Relaxed point defects in CsTeTaO6 (Imma)

Each is one defect in a periodic cell, named by the atoms that it adds and removes. Nearby atoms may have rearranged, and its site needn't be the most stable one. Unless it was free, the lattice is the bulk crystal's, which may come from another functional.

One O vacancy (Cs8O47Ta8Te8), relaxed in HSE06:
71
Lattice="-7.352 7.2227 0 -14.704 0 0 -7.352 7.2227 10.3155" pbc="T T T"
Te -7.366 3.603 0.014
Te -14.692 7.212 0.019
Te -14.65 0.054 0.075
O -7.377 5.346 0.742
O -14.666 5.398 0.717
O -13.343 3.089 1.2
O -8.783 3.127 1.218
Cs -18.352 5.33 1.229
Cs -11.03 5.435 1.238
O -8.971 7.661 1.155
O -16.043 3.23 1.285
O -6.039 3.167 1.295
O -16.078 7.581 1.272
O -13.378 7.604 1.319
O -11.135 1.663 1.882
O -3.739 1.861 1.935
Ta -1.889 1.753 2.498
Ta -16.565 8.995 2.552
Ta -12.894 9.031 2.618
Ta -12.823 1.971 2.717
O -22.022 8.786 3
O -14.777 9.024 3.242
O -9.786 3.195 3.835
O -17.015 3.189 3.886
O -5.05 3.189 3.934
Cs -14.791 5.519 3.933
O -17.07 7.626 3.885
O -12.386 7.631 3.929
O -9.68 7.626 3.889
O -19.78 7.659 3.894
O -12.461 3.298 3.955
Cs -7.373 5.393 3.97
O -18.381 5.42 4.425
O -11.014 5.421 4.476
Te -18.35 3.613 5.154
Te -18.405 7.214 5.152
Te -11.008 7.237 5.176
Te -18.337 10.866 5.22
O -18.424 9.043 5.837
O -10.981 9.033 5.881
O -19.749 6.813 6.391
O -12.354 6.836 6.441
O -9.635 6.809 6.412
O -17.023 6.854 6.4
Cs -22.051 9.015 6.435
O -19.708 11.246 6.449
O -16.949 11.222 6.413
O -12.325 11.238 6.425
O -24.318 11.279 6.382
Cs -14.637 9.059 6.478
O -7.32 5.38 7.071
O -14.667 5.453 7.095
Ta -16.52 5.45 7.714
Ta -12.835 5.443 7.771
Ta -9.123 5.45 7.771
Ta -27.55 12.643 7.783
O -25.695 12.649 8.374
O -18.338 12.655 8.382
O -20.629 6.838 8.992
O -16.029 6.847 9.05
Cs -18.342 9.057 9.001
O -16.052 11.212 9.036
O -13.306 6.83 9.096
O -8.587 6.791 9.061
Cs -10.966 9.018 9.06
O -13.333 11.231 9.081
O -23.439 11.321 9.075
O -20.683 11.276 9.071
O -22.161 9.108 9.505
O -14.687 9.018 9.636
Te -22.075 10.829 10.285
